Relaxed crystal structures

Ti6IrCu (P4/mmm), relaxed in r2SCAN:
{"group": "P4/mmm", "cell": {"a": 6.237, "c": 3.258}, "sites": [["Ti", "2e", 0, 0.5, 0.5], ["Ti", "4j", 0.2481, 0.2481, 0], ["Ir", "1b", 0, 0, 0.5], ["Cu", "1d", 0.5, 0.5, 0.5]]}

Ti6IrCu (P4mm), relaxed in r2SCAN:
{"group": "P4mm", "cell": {"a": 3.01, "c": 14.021}, "sites": [["Ir", "1a", 0, 0, 0], ["Ti", "1b", 0.5, 0.5, 0.116], ["Ti", "1a", 0, 0, 0.2442], ["Cu", "1b", 0.5, 0.5, 0.3618], ["Ti", "1a", 0, 0, 0.4788], ["Ti", "1b", 0.5, 0.5, 0.6122], ["Ti", "1a", 0, 0, 0.756], ["Ti", "1b", 0.5, 0.5, 0.8852]]}

Ti6IrCu (C2/m), relaxed in r2SCAN:
{"group": "C2/m", "cell": {"a": 5.376, "b": 9.117, "c": 5.386, "beta": 107.01}, "sites": [["Ir", "2a", 0, 0, 0], ["Cu", "2d", 0, 0.5, 0.5], ["Ti", "2b", 0, 0.5, 0], ["Ti", "2c", 0, 0, 0.5], ["Ti", "8j", 0.2492, 0.2346, 0.2476]]}

Ti6IrCu (P-4m2), relaxed in r2SCAN:
{"group": "P-4m2", "cell": {"a": 4.995, "c": 49.801}, "sites": [["Ir", "2g", 0.5, 0, 0.0251], ["Ir", "2g", 0, 0.5, 0.0754], ["Ir", "2g", 0.5, 0, 0.1256], ["Ir", "2g", 0, 0.5, 0.1758], ["Ir", "2g", 0.5, 0, 0.2264], ["Cu", "2g", 0, 0.5, 0.2762], ["Cu", "2g", 0.5, 0, 0.3257], ["Cu", "2g", 0, 0.5, 0.3757], ["Cu", "2g", 0.5, 0, 0.4253], ["Cu", "2g", 0, 0.5, 0.4752], ["Ti", "1a", 0, 0, 0], ["Ti", "1d", 0, 0, 0.5], ["Ti", "2e", 0, 0, 0.0504], ["Ti", "2e", 0, 0, 0.1006], ["Ti", "2e", 0, 0, 0.1509], ["Ti", "2e", 0, 0, 0.2016], ["Ti", "2e", 0, 0, 0.2527], ["Ti", "2e", 0, 0, 0.3022], ["Ti", "2e", 0, 0, 0.3512], ["Ti", "2e", 0, 0, 0.4006], ["Ti", "2e", 0, 0, 0.4503], ["Ti", "4k", 0.2503, 0.5, 0.0251], ["Ti", "4k", 0.5, 0.25, 0.0754], ["Ti", "4k", 0.2497, 0.5, 0.1256], ["Ti", "4k", 0.5, 0.2498, 0.1757], ["Ti", "4k", 0.2491, 0.5, 0.2251], ["Ti", "4k", 0.5, 0.2518, 0.2753], ["Ti", "4k", 0.2508, 0.5, 0.3257], ["Ti", "4k", 0.5, 0.2508, 0.3755], ["Ti", "4k", 0.2504, 0.5, 0.4253], ["Ti", "4k", 0.5, 0.2506, 0.4751]]}

Ti6IrCu (F4132), relaxed in r2SCAN:
{"group": "F4_132", "cell": {"a": 10.001}, "sites": [["Ir", "8a", 0, 0, 0], ["Cu", "8b", 0.5, 0.5, 0.5], ["Ti", "48g", 0.125, 0.002, 0.248]]}

Ti6IrCu (Pmna), relaxed in r2SCAN:
{"group": "Pmna", "cell": {"a": 5.049, "b": 7.013, "c": 7.044}, "sites": [["Ir", "2a", 0, 0, 0], ["Cu", "2c", 0, 0.5, 0.5], ["Ti", "4h", 0, 0.8731, 0.3705], ["Ti", "4h", 0, 0.624, 0.1204], ["Ti", "4g", 0.25, 0.2424, 0.25]]}

Ti6IrCu (I4/mmm), relaxed in r2SCAN:
{"group": "I4/mmm", "cell": {"a": 6.219, "c": 6.571}, "sites": [["Ir", "2a", 0, 0, 0], ["Cu", "2b", 0, 0, 0.5], ["Ti", "4c", 0, 0.5, 0], ["Ti", "8f", 0.25, 0.25, 0.25]]}

Ti6IrCu (Fm-3m), no spin, relaxed in r2SCAN:
{"group": "Fm-3m", "cell": {"a": 7.957}, "sites": [["Ti", "24d", 0, 0.25, 0.25], ["Ir", "4a", 0, 0, 0], ["Cu", "4b", 0.5, 0.5, 0.5]]}

Ti6IrCu (P21/m), relaxed in r2SCAN:
{"group": "P2_1/m", "cell": {"a": 5.4, "b": 4.358, "c": 21.347, "beta": 91.64}, "sites": [["Ti", "2e", 0.0232, 0.25, 0.1072], ["Ti", "2e", 0.0526, 0.25, 0.6703], ["Ti", "2e", 0.1236, 0.25, 0.8022], ["Ti", "2e", 0.2572, 0.25, 0.3553], ["Ti", "2e", 0.2907, 0.25, 0.9257], ["Ti", "2e", 0.3603, 0.25, 0.4934], ["Ti", "2e", 0.5679, 0.25, 0.1638], ["Ti", "2e", 0.5761, 0.25, 0.7393], ["Ti", "2e", 0.7287, 0.25, 0.2843], ["Ti", "2e", 0.8037, 0.25, 0.4186], ["Ti", "2e", 0.8459, 0.25, 0.9831], ["Ti", "2e", 0.8899, 0.25, 0.5496], ["Ir", "2e", 0.152, 0.25, 0.2312], ["Ir", "2e", 0.4746, 0.25, 0.6148], ["Cu", "2e", 0.434, 0.25, 0.0434], ["Cu", "2e", 0.7014, 0.25, 0.8582]]}
